Relaxed point defects in Sr3Ga3Ge2TaO14 (P321)

Each is one defect in a periodic cell, named by the atoms that it adds and removes. Nearby atoms may have rearranged, and its site needn't be the most stable one. Unless it was free, the lattice is the bulk crystal's, which may come from another functional.

Ta in place of one O atom (Ga9Ge6O41Sr9Ta4, charge +6, atomic moments summing to 0.8 μB), loosely relaxed in r2SCAN:
69
Lattice="8.3958 0 -5.1176 -4.1979 7.271 -5.1176 4.1979 7.271 5.1176" pbc="T T T"
Ga 2.419 6.957 -7.891
Ga 5.226 5.473 -7.742
Ga 5.688 8.417 -7.374
O 1.324 8.531 -6.954
O 4.56 4.003 -6.876
O 6.838 9.668 -6.772
O 5.729 6.779 -6.459
O 4.08 8.824 -6.438
O 2.983 6.358 -6.26
Sr 6.448 3.147 -5.62
Sr 2.373 4.174 -5.17
Sr -0.451 7.282 -5.108
Sr 7.943 7.346 -5.053
Sr 6.588 11.491 -5.108
Ta 4.218 7.119 -4.961
Sr 2.315 10.446 -4.46
O 4.142 2.438 -4.174
O 8.337 9.802 -4.226
O 0.016 9.658 -4.101
O 4.322 5.511 -3.967
O 5.704 7.977 -4.03
O -2.677 8.213 -4.043
O 2.975 8.099 -3.92
O 7.177 1.302 -3.81
O 8.106 13.363 -3.772
O 7.433 3.976 -3.631
O 5.263 13.371 -3.631
O 0.564 3.447 -3.526
O -1.587 5.148 -3.501
O 2.702 12.638 -3.471
O 1.078 6.187 -3.44
O 4.691 10.645 -3.443
O 9.413 5.894 -3.262
Ge 0.031 4.959 -2.714
Ge 4.253 12.213 -2.697
Ga 1.112 1.986 -2.586
Ga 5.174 9.043 -2.598
Ge 4.188 2.361 -2.463
Ge 7.906 5.336 -2.484
Ga 10.482 7.271 -2.521
Ge 8.246 9.72 -2.504
Ga 2.207 7.295 -2.409
Ge 0.072 9.716 -2.366
Ta 7.061 2.586 -2.348
Ga 4.719 5.46 -2.179
O 5.301 3.687 -1.828
O 9.324 8.501 -1.737
O 0.843 11.175 -1.707
O 2.683 2.269 -1.582
O 1.002 8.417 -1.574
O 6.715 9.427 -1.64
O 3.872 8.561 -1.351
O -0.124 1.708 -1.259
O 3.106 5.998 -1.329
O 8.018 4.055 -1.215
O 1.508 13.938 -1.157
O 5.749 6.499 -1.101
O 11.308 6.5 -1.077
O -0.01 4.911 -0.979
O 4.28 12.211 -0.974
Ta 0.151 0.182 -0.13
Sr 2.501 10.368 0.012
Ta 4.241 7.235 0.116
Sr 7.747 7.462 0.056
Sr 2.172 4.066 0.283
O 2.764 8.043 1.069
O 4.045 5.629 1.215
O 5.596 8.024 1.199
Ga 5.299 5.526 2.566

Ta in place of one Sr atom (Ga9Ge6O42Sr8Ta4, charge +3), loosely relaxed in r2SCAN:
69
Lattice="8.3958 0 -5.1176 -4.1979 7.271 -5.1176 4.1979 7.271 5.1176" pbc="T T T"
Ga 5.119 8.861 -7.661
Ga 5.066 5.448 -7.579
Ga 2.284 7.378 -7.524
O 6.663 9.633 -6.853
O 4.777 3.854 -6.633
O 5.593 6.946 -6.555
O 0.711 8.162 -6.549
O 3.102 6.147 -6.416
O 3.655 8.783 -6.407
O 0.022 5.657 -5.979
Ta -0.702 7.389 -5.191
Sr 6.697 3.045 -5.072
Sr 2.615 4.068 -5.143
Ta -4.002 7.236 -5.149
Ta 4.143 7.309 -5.063
Sr 7.727 7.215 -5.017
Sr 6.553 11.409 -5.011
Sr 2.433 10.503 -4.904
O -0.09 9.122 -4.229
O -2.377 7.843 -4.094
O 5.534 8.209 -4.054
O 8.362 9.651 -4.067
O 8.336 12.907 -4.082
O 4.304 2.323 -4
O 4.164 5.689 -3.988
O 2.739 8.114 -3.999
O 7.493 0.885 -3.809
O 0.356 6.507 -3.594
O 8.926 3.214 -3.508
O 5.328 13.607 -3.495
O 0.825 3.578 -3.42
O -1.806 4.772 -3.425
O 6.858 5.064 -3.448
O 9.477 5.96 -3.408
O 2.688 12.595 -3.411
O 4.936 10.903 -3.045
Ge -0.186 4.919 -2.783
Ge 8.432 4.708 -2.659
Ga 1.037 1.89 -2.607
Ga 1.896 7.319 -2.583
Ge 4.266 12.491 -2.605
Ga 5.271 5.393 -2.531
Ga 5.284 9.126 -2.452
Ge -0.145 9.58 -2.495
Ge 4.195 2.36 -2.278
Ge 8.486 9.605 -2.337
O 0.777 11.045 -2.088
O 4.87 3.83 -1.552
O 9.514 8.333 -1.584
O 0.828 8.416 -1.56
O 6.902 9.308 -1.551
O 2.607 2.06 -1.509
O 2.806 6.34 -1.337
O 5.608 6.72 -1.32
O -0.102 1.551 -1.199
O 3.958 8.912 -1.215
O -0.052 4.98 -1.053
O 1.869 13.95 -1.097
O 8.429 4.754 -0.917
Sr 2.229 4.251 -0.055
Ta 4.122 7.263 -0.098
Sr 2.165 10.264 -0.065
Sr 7.709 7.273 0.004
O 4.124 5.593 0.938
O 2.829 8.152 1.101
O 5.539 7.935 1.188
Ga 5.16 5.583 2.493
Ga 2.213 7.194 2.534
O 3.475 6.24 3.589

Ta in place of one Sr atom (Ga9Ge6O42Sr8Ta4, charge +2, atomic moments summing to 0.8 μB), loosely relaxed in r2SCAN:
69
Lattice="8.3958 0 -5.1176 -4.1979 7.271 -5.1176 4.1979 7.271 5.1176" pbc="T T T"
Ga 5.191 8.996 -7.762
Ga 5.237 5.39 -7.633
Ga 2.182 7.294 -7.594
O 6.745 9.487 -6.837
O 4.772 3.856 -6.677
O 0.913 8.281 -6.564
O 5.653 6.651 -6.356
O 3.99 8.85 -6.355
O 2.971 6.282 -6.302
Ta -0.796 7.424 -5.3
Sr 6.668 3.087 -5.123
Sr 2.606 4.122 -5.138
Ta 4.216 7.299 -5.105
Sr 7.757 7.263 -5.11
Sr 2.48 10.425 -5.055
Sr 6.571 11.413 -5.09
O -0.11 9.179 -4.27
O -2.53 7.862 -4.072
O 8.359 9.684 -4.103
O 4.246 2.351 -4.015
O 5.637 8.065 -3.964
O 8.295 12.925 -3.956
O 4.051 5.711 -3.912
O 2.903 8.241 -3.947
O 7.325 0.936 -3.804
O 8.99 3.314 -3.557
O 0.612 6.406 -3.627
O -1.659 4.77 -3.471
O 9.39 6.062 -3.478
O 2.634 12.484 -3.498
O 5.246 13.536 -3.538
O 6.785 4.995 -3.427
O 1.002 3.548 -3.289
O 4.885 10.847 -3.156
Ge -0.035 4.931 -2.784
Ge 8.408 4.784 -2.709
Ga 1.998 7.296 -2.662
Ge 4.19 12.411 -2.653
Ga 1.065 1.825 -2.55
Ga 5.207 5.418 -2.52
Ga 5.257 9.117 -2.499
Ge -0.084 9.568 -2.535
Ge 8.435 9.622 -2.37
Ge 4.216 2.339 -2.291
O 0.648 11.098 -1.975
O 0.949 8.442 -1.631
O 9.452 8.363 -1.605
O 6.86 9.358 -1.569
O 4.736 3.864 -1.536
O 2.673 1.874 -1.446
O 2.843 6.393 -1.288
O -0.115 1.56 -1.173
O 5.609 6.636 -1.21
O 4.035 8.945 -1.14
O 1.656 13.876 -1.113
O 8.443 4.788 -0.97
O -0.022 4.972 -1.042
O 4.091 12.891 -0.935
Sr 2.29 4.264 -0.097
Ta 4.131 7.292 -0.055
Sr 2.169 10.273 -0.095
Sr 7.708 7.283 -0.024
Ta 0.037 14.499 0.007
O 3.995 5.676 1.102
O 5.583 7.892 1.236
O 2.861 8.225 1.163
Ga 5.2 5.563 2.503
Ga 2.158 7.22 2.527
O 3.153 6.269 3.796

Ta in place of one Ga atom (Ga8Ge6O42Sr9Ta4, charge +2), loosely relaxed in r2SCAN:
69
Lattice="8.3958 0 -5.1176 -4.1979 7.271 -5.1176 4.1979 7.271 5.1176" pbc="T T T"
Ga 5.247 9.107 -7.752
Ga 5.225 5.436 -7.713
Ga 2.123 7.266 -7.684
O 1.004 8.441 -6.765
O 6.809 9.453 -6.768
O 4.752 3.915 -6.742
O 2.903 6.368 -6.263
O 5.63 6.566 -6.301
O 4.073 8.92 -6.34
Ta 4.241 7.373 -5.234
Sr 2.401 10.488 -5.17
Sr 6.603 3.073 -5.125
Sr 2.456 4.182 -5.122
Sr -0.619 7.287 -5.145
Sr 7.774 7.257 -5.115
Sr 6.592 11.444 -5.123
O 4.193 2.481 -4.143
O 2.847 8.346 -4.051
O 0.002 9.704 -4.144
O 8.388 9.666 -4.127
O 5.648 7.906 -3.96
O 7.131 0.941 -3.916
O -2.723 7.911 -3.944
O 8.214 12.95 -3.941
O 3.795 6 -3.64
O 0.648 3.373 -3.493
O 8.954 3.388 -3.512
O -1.585 5.054 -3.504
O 6.763 5.116 -3.537
O 9.373 6.141 -3.504
O 4.802 10.603 -3.488
O 2.631 12.353 -3.456
O 5.207 13.362 -3.476
O 1.003 6.151 -3.39
Ge -0.021 4.813 -2.698
Ge 8.364 4.888 -2.745
Ge 4.224 12.094 -2.698
Ga 5.245 5.51 -2.557
Ta 2.366 7.265 -2.563
Ga 5.244 9.046 -2.577
Ga 1.059 1.817 -2.526
Ga 1.085 12.697 -2.48
Ge 4.21 2.437 -2.41
Ge -0.011 9.706 -2.42
Ge 8.364 9.681 -2.394
O 4.788 3.947 -1.661
O 1.009 8.374 -1.721
O 2.629 2.184 -1.617
O 9.377 8.435 -1.615
O 6.764 9.449 -1.603
O 0.654 11.127 -1.588
O 3.809 8.538 -1.478
O -0.186 1.582 -1.209
O 11.326 6.319 -1.221
O 1.482 13.915 -1.187
O 2.855 6.203 -1.063
O 5.66 6.61 -1.146
O -0.021 4.834 -0.974
O 8.364 4.883 -1.012
O 4.235 12.042 -0.962
Sr 2.396 4.084 0.043
Sr 7.811 7.27 0.018
Sr 2.442 10.337 0.015
Ta 4.258 7.167 0.118
O 4.092 5.619 1.233
O 5.653 7.979 1.166
O 2.921 8.174 1.157
Ga 2.105 7.286 2.567
Ta 4.19 7.265 5.108

Ta in place of one Ge atom (Ga9Ge5O42Sr9Ta4, charge +1), loosely relaxed in r2SCAN:
69
Lattice="8.3958 0 -5.1176 -4.1979 7.271 -5.1176 4.1979 7.271 5.1176" pbc="T T T"
Ga 5.222 5.488 -7.671
Ga 2.117 7.283 -7.701
Ga 5.333 8.885 -7.598
O 4.729 3.976 -6.71
O 0.997 8.425 -6.742
O 6.883 9.391 -6.695
O 5.646 6.804 -6.454
O 2.926 6.346 -6.346
O 4.021 8.921 -6.305
Sr 6.504 3.027 -5.167
Sr 7.768 7.394 -5.167
Sr 2.384 4.187 -5.139
Sr -0.622 7.239 -5.138
Ta 4.168 7.297 -5.128
Sr 2.356 10.344 -5.101
Sr 6.653 11.405 -5.101
O 4.165 2.419 -4.118
O 0.021 9.665 -4.117
O 8.41 9.726 -4.119
O 4.032 5.68 -4.006
O -2.739 7.92 -4.006
O 2.895 8.21 -3.95
O 8.233 12.939 -3.951
O 7.12 0.945 -3.947
O 5.657 7.899 -3.946
O 4.828 10.632 -3.502
O 2.595 12.31 -3.502
O 5.166 13.407 -3.498
O 9.247 3.315 -3.384
O 0.671 3.389 -3.418
O 6.645 4.875 -3.387
O -1.599 4.99 -3.417
O 0.925 6.157 -3.416
O 9.298 6.344 -3.386
Ta 8.395 4.845 -2.741
Ge 4.196 12.116 -2.74
Ge -0.001 4.845 -2.635
Ga 2.145 7.272 -2.553
Ga 5.249 9.066 -2.585
Ga 5.029 5.481 -2.48
Ge 4.164 2.388 -2.387
Ge 0.051 9.681 -2.387
Ge 8.382 9.741 -2.388
O 2.587 2.107 -1.592
O 4.695 3.886 -1.576
O 1.083 8.457 -1.592
O 9.416 8.533 -1.579
O 6.798 9.465 -1.626
O 0.603 11.191 -1.625
O -0.32 1.481 -1.337
O 3.077 6.25 -1.339
O 11.251 6.287 -1.188
O 5.723 6.598 -1.188
O 4.036 8.835 -1.227
O 1.436 13.902 -1.229
O 4.196 12.115 -1.002
O 0 4.843 -0.888
O 8.395 4.848 -0.929
Sr 2.522 4.117 -0.048
Ta 4.242 7.283 -0.012
Sr 7.786 7.327 0.017
Sr 2.438 10.381 -0.02
Ta -0.01 14.499 -0.011
O 2.905 8.205 1.11
O 4.016 5.693 1.172
O 5.667 7.93 1.167
Ga 5.227 5.462 2.534
Ga 2.233 7.443 2.636
Ga 5.228 9.047 2.565

Ge in place of one O atom (Ga9Ge7O41Sr9Ta3, charge +2), loosely relaxed in r2SCAN:
69
Lattice="8.3958 0 -5.1176 -4.1979 7.271 -5.1176 4.1979 7.271 5.1176" pbc="T T T"
Ga 5.238 5.421 -7.726
Ga 2.16 7.245 -7.683
Ga 5.244 9.111 -7.691
O 4.669 3.907 -6.764
O 6.859 9.435 -6.785
O 0.964 8.323 -6.748
O 2.88 6.305 -6.262
O 5.709 6.487 -6.264
O 4.118 8.764 -6.26
Sr 7.946 7.288 -5.325
Sr 2.381 4.032 -5.186
Ta 4.235 7.123 -5.213
Sr 2.531 10.428 -5.152
Sr 6.59 11.481 -5.197
Ta 8.395 0.034 -5.117
Sr 6.563 3.094 -5.11
Sr -0.649 7.269 -5.088
O 0.087 9.684 -4.163
O 8.445 9.657 -4.167
O 4.157 2.369 -4.1
O 4.055 5.572 -3.97
O 7.068 0.942 -3.938
O -2.747 7.876 -3.879
O 8.208 12.972 -3.927
O 5.746 7.807 -3.849
O 3.222 8.24 -3.761
O 9.471 5.994 -3.573
O 4.717 10.663 -3.593
O 8.886 3.327 -3.485
O 0.654 3.359 -3.474
O -1.572 5.04 -3.49
O 0.994 6.164 -3.479
O 2.636 12.451 -3.489
O 5.288 13.3 -3.461
Ge 8.136 4.887 -2.818
Ge 0.032 4.846 -2.727
Ga 4.855 9.084 -2.725
Ge 4.197 12.124 -2.698
Ga 2.147 7.302 -2.587
Ga 1.077 1.844 -2.462
Ge 6.919 7.196 -2.539
Ga 10.385 7.189 -2.521
Ge 4.208 2.357 -2.365
Ge 0.049 9.731 -2.437
Ge 8.37 9.659 -2.436
Ga 4.522 5.453 -2.238
O 6.686 9.313 -1.809
O 1.11 8.505 -1.652
O 2.631 2.254 -1.553
O 4.936 3.813 -1.639
O 9.44 8.498 -1.575
O 0.612 11.224 -1.644
O 3.058 6.25 -1.318
O 5.653 6.625 -1.298
O 11.367 6.344 -1.23
O 1.469 13.983 -1.227
O -0.158 1.654 -1.133
O 8.464 4.901 -1.055
O 4.011 8.859 -1.125
O 0.021 4.878 -0.994
O 4.203 12.055 -0.973
Sr 2.368 10.4 0.003
Sr 2.307 4.16 0.156
Sr 7.936 7.235 0.196
Ta 4.188 7.396 0.166
O 4.127 5.687 1.097
O 5.669 7.99 1.21
O 2.841 8.169 1.22
Ga 5.242 5.513 2.567

Ge in place of one O atom (Ga9Ge7O41Sr9Ta3, charge +4), loosely relaxed in r2SCAN:
69
Lattice="8.3958 0 -5.1176 -4.1979 7.271 -5.1176 4.1979 7.271 5.1176" pbc="T T T"
Ta 4.211 7.272 -10.21
Ga 5.251 5.319 -7.664
Ga 2.137 7.265 -7.679
Ga 5.127 9.223 -7.722
O 6.773 9.626 -6.901
O 4.57 3.821 -6.752
O 0.933 8.313 -6.741
O 2.886 6.267 -6.307
O 5.715 6.472 -6.289
O 4.094 8.765 -6.271
Sr 7.963 7.309 -5.391
Ta 4.215 7.094 -5.266
Sr 2.343 4.018 -5.164
Sr 6.521 3.051 -5.085
Sr -0.652 7.285 -5.069
Sr 2.473 10.419 -5.135
Sr 6.703 11.443 -5.075
O 8.441 9.61 -4.177
O 0.109 9.759 -4.201
O 4.141 2.353 -4.106
O -2.782 8.204 -4.05
O 4.085 5.553 -4.007
O 7.112 0.954 -3.908
O 5.761 7.782 -3.912
O 8.332 12.996 -3.923
O 3.215 8.207 -3.791
O 9.678 6.114 -3.503
O 4.821 10.655 -3.546
O 2.67 12.425 -3.474
O 5.324 13.288 -3.464
O 0.674 3.356 -3.435
O 8.585 3.543 -3.385
O -1.573 5 -3.444
O 0.97 6.151 -3.449
Ga 4.769 9.022 -2.814
Ge 0.033 4.821 -2.678
Ge 4.237 12.119 -2.685
Ge 8.575 5.125 -2.562
Ge 6.78 7.091 -2.569
Ga 2.101 7.329 -2.595
Ge 8.419 9.555 -2.453
Ge 0.021 9.814 -2.477
Ga 1.056 1.81 -2.449
Ge 4.178 2.343 -2.37
Ga 4.375 5.409 -2.239
O 6.799 8.866 -1.878
O 4.984 3.801 -1.731
O 1.052 8.55 -1.707
O 9.373 8.35 -1.567
O 0.627 11.257 -1.63
O 2.6 2.282 -1.548
O 2.993 6.251 -1.315
O 5.613 6.523 -1.324
O 1.471 14.051 -1.253
O 4.043 8.839 -1.174
O 11.362 6.258 -1.148
O 4.223 12.064 -0.959
O 0.001 4.854 -0.936
O 8.459 4.945 -0.862
Sr 2.41 10.436 -0.044
Ta 4.197 7.398 0.145
Sr 2.314 4.135 0.18
Sr 7.909 7.253 0.282
O 4.138 5.711 1.108
O 2.846 8.232 1.136
O 5.662 8.004 1.181
Ga 5.282 5.524 2.564
Ga 2.305 7.384 2.699
O 3.795 8.767 3.756

Ge in place of one O atom (Ga9Ge7O41Sr9Ta3, charge +6), loosely relaxed in r2SCAN:
69
Lattice="8.3958 0 -5.1176 -4.1979 7.271 -5.1176 4.1979 7.271 5.1176" pbc="T T T"
Ta 4.348 7.434 -9.994
Ga 5.348 5.341 -7.691
Ga 2.164 7.294 -7.639
Ga 5.308 9.268 -7.546
O 4.835 3.831 -6.685
O 0.916 8.302 -6.741
O 6.939 9.471 -6.728
O 5.767 6.567 -6.384
O 2.941 6.28 -6.272
O 4.111 8.775 -6.272
Sr 7.939 7.365 -5.484
Ta 4.298 7.087 -5.26
Sr 2.35 4.031 -5.068
Sr -0.555 7.186 -5.079
Sr 2.476 10.415 -5.099
Sr 6.718 11.446 -5.067
Sr 6.555 3.454 -4.748
O 0.098 9.674 -4.164
O 8.498 9.845 -4.175
O 4.132 2.371 -4.09
O 4.406 5.515 -4.062
O -2.68 8.263 -3.969
O 7.067 0.999 -3.942
O 5.897 7.911 -3.905
O 8.356 13.075 -3.935
O 3.295 8.148 -3.802
O 4.792 10.677 -3.588
O -1.49 5.121 -3.504
O 1.117 6.029 -3.463
O 5.432 13.282 -3.466
O 0.536 3.248 -3.391
O 2.731 12.506 -3.39
O 8.98 3.563 -3.316
O 7.768 6.049 -3.348
Ga 4.764 9.064 -2.833
Ge 0.066 4.797 -2.664
Ge 4.316 12.134 -2.678
Ga 2.174 7.278 -2.61
Ge 6.937 7.413 -2.51
Ge 8.382 9.743 -2.468
Ge 4.132 2.32 -2.354
Ge 0.108 9.78 -2.442
Ge 8.886 5.042 -2.33
Ga 4.638 5.443 -2.269
O 10.547 5.734 -2.172
O 8.905 8.061 -1.931
O 6.739 9.192 -1.862
O 1.191 8.541 -1.715
O 4.896 3.774 -1.648
O 0.635 11.275 -1.636
O 2.538 2.152 -1.539
O 3.169 6.232 -1.395
O 5.853 6.597 -1.343
O 4.084 8.828 -1.173
O 4.297 12.07 -0.95
O 0.052 4.848 -0.925
O 8.308 4.882 -0.732
Sr 2.468 10.434 -0.049
Sr 2.496 4.063 0.106
Ta 4.172 7.363 0.094
Sr 7.86 7.209 0.413
O 4.247 5.632 0.974
O 2.671 8.038 1.023
O 5.594 7.959 1.202
Ga 5.286 5.501 2.503
Ga 2.282 7.55 2.745
Ga 5.174 8.982 2.683
O 3.563 8.548 3.724
O 5.403 6.781 3.853

Ge in place of one O atom (Ga9Ge7O41Sr9Ta3, charge -2), loosely relaxed in r2SCAN:
69
Lattice="8.3958 0 -5.1176 -4.1979 7.271 -5.1176 4.1979 7.271 5.1176" pbc="T T T"
Ga 5.07 5.397 -7.599
Ga 2.244 7.361 -7.621
Ga 5.326 8.92 -7.614
O 4.595 3.784 -6.78
O 1.18 8.581 -6.7
O 6.953 9.256 -6.726
O 3.14 6.21 -6.51
O 5.707 6.758 -6.533
O 4.01 8.733 -6.313
Sr 6.477 2.686 -5.47
Sr 2.438 4.08 -5.281
Sr 6.614 11.386 -5.3
Sr 7.874 7.26 -5.248
Sr -0.601 7.392 -5.227
Sr 2.508 10.404 -5.215
Ta 4.366 7.183 -5.071
O 8.402 9.668 -4.24
O 4.052 2.31 -4.094
O 5.776 8.132 -4.137
O 0.126 9.611 -4.114
O 7.185 0.885 -3.971
O -2.683 7.909 -3.999
O 8.296 12.84 -4.039
Ge 6.12 4.978 -3.854
O 3.337 5.995 -3.914
O 3.269 8.475 -3.726
O 9.395 6.039 -3.572
O 4.974 10.825 -3.456
O 2.601 12.272 -3.461
O 0.821 3.504 -3.442
O -1.69 4.751 -3.263
O 0.631 6.41 -3.307
O 5.077 13.621 -3.342
O 9.265 3.354 -3.225
Ge 8.248 4.819 -2.767
Ge -0.025 4.88 -2.667
Ga 2.243 7.232 -2.722
Ga 5.041 9.108 -2.724
Ge 4.211 12.226 -2.681
Ga 1.176 1.924 -2.503
Ge 8.275 9.563 -2.522
Ge 4.301 2.527 -2.376
Ge 0.117 9.595 -2.392
Ga 4.766 5.541 -2.107
O 9.319 8.321 -1.752
O 6.705 9.293 -1.748
O 0.538 11.178 -1.667
O 2.732 2.079 -1.563
O 1.265 8.48 -1.613
O 3.112 6.365 -1.281
O -0.053 1.508 -1.236
O 4.497 3.902 -1.237
O 11.286 6.352 -1.165
O 1.528 13.78 -1.184
O 4.137 8.984 -1.088
O 8.471 4.893 -0.994
O 0.142 4.778 -0.948
O 4.213 12.172 -0.941
O 5.664 6.53 -0.792
Sr 7.784 7.245 -0.019
Sr 2.348 10.416 -0.026
Ta 0.081 14.46 -0.019
Sr 2.391 4.171 0.129
Ta 4.237 7.461 0.106
O 2.842 8.316 1.221
O 3.874 5.857 1.348
O 5.676 7.997 1.28
Ga 5.212 5.46 2.524
Ga 2.15 7.126 2.467

Ge in place of one O atom (Ga9Ge7O41Sr9Ta3, charge +3, atomic moments summing to 0.7 μB), loosely relaxed in r2SCAN:
69
Lattice="8.3958 0 -5.1176 -4.1979 7.271 -5.1176 4.1979 7.271 5.1176" pbc="T T T"
Ga 5.238 5.386 -7.708
Ga 2.151 7.241 -7.688
Ga 5.214 9.134 -7.68
O 4.626 3.878 -6.754
O 0.936 8.302 -6.762
O 6.838 9.504 -6.817
O 2.864 6.28 -6.274
O 5.696 6.482 -6.273
O 4.098 8.758 -6.259
Sr 7.923 7.312 -5.361
Sr 2.357 4.01 -5.168
Ta 4.208 7.1 -5.231
Sr 6.548 3.085 -5.086
Sr -0.638 7.267 -5.075
Sr 2.506 10.423 -5.132
Sr 6.645 11.482 -5.147
O 8.442 9.644 -4.171
O 0.1 9.728 -4.177
O 4.149 2.348 -4.128
O 4.067 5.562 -3.976
O 7.071 0.94 -3.935
O 5.73 7.818 -3.878
O -2.74 7.978 -3.92
O 8.254 12.993 -3.93
O 3.198 8.219 -3.771
O 9.525 6.009 -3.563
O 4.743 10.661 -3.581
O 0.64 3.349 -3.455
O 8.776 3.369 -3.458
O -1.576 5.03 -3.472
O 0.987 6.146 -3.457
O 2.642 12.447 -3.477
O 5.307 13.279 -3.469
Ga 4.772 9.06 -2.771
Ge 0.022 4.83 -2.699
Ge 8.288 4.96 -2.728
Ge 4.206 12.122 -2.691
Ga 2.124 7.3 -2.575
Ge 6.848 7.225 -2.545
Ga 10.468 7.213 -2.512
Ge 0.047 9.77 -2.451
Ga 1.088 1.836 -2.44
Ge 4.221 2.356 -2.393
Ge 8.404 9.627 -2.443
Ga 4.471 5.436 -2.225
O 6.733 9.099 -1.85
O 5.06 3.801 -1.76
O 1.088 8.522 -1.67
O 2.646 2.333 -1.573
O 9.408 8.426 -1.582
O 0.623 11.243 -1.631
O 3.039 6.237 -1.308
O 5.643 6.604 -1.309
O 1.484 14.048 -1.255
O 11.401 6.325 -1.229
O -0.195 1.66 -1.149
O 4.011 8.845 -1.141
O -0.005 4.885 -0.963
O 8.474 4.913 -0.987
O 4.212 12.049 -0.965
Ta 0.015 0.053 0.009
Sr 2.389 10.413 -0.007
Sr 2.295 4.141 0.167
Sr 7.926 7.23 0.237
Ta 4.199 7.398 0.172
O 4.133 5.695 1.099
O 5.67 8.008 1.202
O 2.844 8.186 1.207
Ga 5.249 5.53 2.579

Ge in place of one O atom (Ga9Ge7O41Sr9Ta3, charge +5, atomic moments summing to 0.8 μB), loosely relaxed in r2SCAN:
69
Lattice="8.3958 0 -5.1176 -4.1979 7.271 -5.1176 4.1979 7.271 5.1176" pbc="T T T"
Ga 5.328 5.367 -7.67
Ga 2.187 7.293 -7.681
Ga 5.325 9.235 -7.528
O 0.931 8.293 -6.77
O 4.766 3.9 -6.694
O 6.945 9.455 -6.694
O 5.751 6.597 -6.355
O 2.923 6.313 -6.28
O 4.09 8.789 -6.278
Sr 7.936 7.369 -5.429
Ta 4.267 7.116 -5.23
Sr 2.367 4.049 -5.142
Sr -0.531 7.168 -5.108
Sr 2.487 10.42 -5.103
Sr 6.732 11.44 -5.059
Ta -3.975 7.423 -4.883
Sr 6.53 3.397 -4.836
O 0.1 9.656 -4.155
O 4.114 2.397 -4.081
O 4.289 5.518 -4.063
O 8.493 9.777 -4.127
O 7.115 0.997 -3.969
O 5.843 7.871 -3.878
O -2.616 8.212 -3.929
O 8.335 13.082 -3.923
O 3.286 8.185 -3.79
O 4.765 10.676 -3.615
O -1.507 5.13 -3.496
O 1.094 6.081 -3.475
O 5.427 13.294 -3.504
O 0.558 3.297 -3.444
O 7.607 5.789 -3.447
O 2.725 12.519 -3.447
O 9.059 3.514 -3.329
Ga 4.874 9.107 -2.76
Ge 0.068 4.831 -2.686
Ge 4.304 12.149 -2.723
Ga 2.171 7.311 -2.607
Ge 6.899 7.249 -2.526
Ge 4.135 2.312 -2.353
Ge 8.863 5.016 -2.386
Ge 8.375 9.706 -2.402
Ge 0.099 9.76 -2.433
Ga 4.519 5.41 -2.28
O 10.489 5.791 -2.247
O 6.699 9.325 -1.806
O 1.176 8.538 -1.682
O 4.853 3.769 -1.62
O 9.273 8.392 -1.579
O 0.628 11.262 -1.645
O 2.543 2.131 -1.535
O 3.074 6.214 -1.367
O 5.702 6.55 -1.355
O 4.052 8.822 -1.17
O 1.284 13.925 -1.188
O 4.276 12.074 -0.994
O 0.064 4.829 -0.948
O 8.319 4.869 -0.77
Sr 2.445 10.427 -0.034
Sr 2.498 4.055 0.113
Ta 4.18 7.344 0.084
Sr 7.897 7.258 0.314
O 4.228 5.628 1
O 2.703 8.058 1.032
O 5.609 7.942 1.192
Ga 5.304 5.489 2.498
Ga 5.216 9.045 2.614
Ga 2.333 7.62 2.774
O 3.732 8.526 3.71

Ge in place of one O atom (Ga9Ge7O41Sr9Ta3, charge -1, atomic moments summing to 0.5 μB), loosely relaxed in r2SCAN:
69
Lattice="8.3958 0 -5.1176 -4.1979 7.271 -5.1176 4.1979 7.271 5.1176" pbc="T T T"
Ga 5.182 5.385 -7.672
Ga 2.109 7.371 -7.699
Ga 5.346 9.005 -7.65
O 4.598 3.841 -6.798
O 1.102 8.594 -6.728
O 6.953 9.172 -6.705
O 2.858 6.381 -6.364
O 5.571 6.601 -6.361
O 4.019 8.876 -6.362
Sr 6.513 2.776 -5.479
Sr 2.436 4.116 -5.281
Sr 7.862 7.261 -5.253
Sr 2.402 10.496 -5.278
Sr 6.664 11.361 -5.266
Ta 4.165 7.31 -5.164
Sr -0.613 7.355 -5.215
O 8.425 9.634 -4.225
O 4.12 2.422 -4.116
O 0.044 9.673 -4.129
O 7.125 0.919 -3.989
O 5.687 7.933 -4.049
O 3.474 5.971 -3.863
O -2.715 7.846 -3.917
O 3.1 8.509 -3.863
O 8.21 12.883 -3.944
Ge 6.354 5.001 -3.772
O 0.823 3.472 -3.47
O 9.401 6.121 -3.526
O -1.633 4.8 -3.358
O 0.716 6.38 -3.379
O 5.069 10.789 -3.405
O 2.569 12.132 -3.395
O 4.965 13.605 -3.353
O 9.448 3.435 -3.21
Ge 8.407 4.831 -2.651
Ge 0.032 4.882 -2.715
Ga 2.251 7.267 -2.721
Ga 5.156 9.073 -2.702
Ge 4.2 12.159 -2.672
Ga 1.099 1.885 -2.537
Ge 8.329 9.584 -2.503
Ga 1.002 12.677 -2.539
Ge 4.16 2.458 -2.381
Ge 0.089 9.597 -2.406
Ga 4.74 5.592 -2.242
O 9.407 8.389 -1.712
O 6.784 9.24 -1.712
O 1.244 8.48 -1.636
O 0.486 11.151 -1.611
O 2.634 2.049 -1.543
O 4.462 3.923 -1.428
O 3.107 6.377 -1.292
O -0.078 1.496 -1.216
O 11.302 6.33 -1.16
O 4.169 8.896 -1.147
O 1.495 13.761 -1.144
O 0.134 4.789 -0.991
O 8.588 4.911 -0.888
O 4.203 12.115 -0.933
O 5.674 6.395 -0.769
Sr 7.802 7.267 -0.073
Sr 2.397 10.358 -0.081
Ta 0.043 14.46 0.002
Sr 2.425 4.226 0.061
Ta 4.291 7.393 0.101
O 5.738 8.006 1.236
O 2.941 8.317 1.243
O 3.911 5.83 1.354
Ga 2.188 7.189 2.497
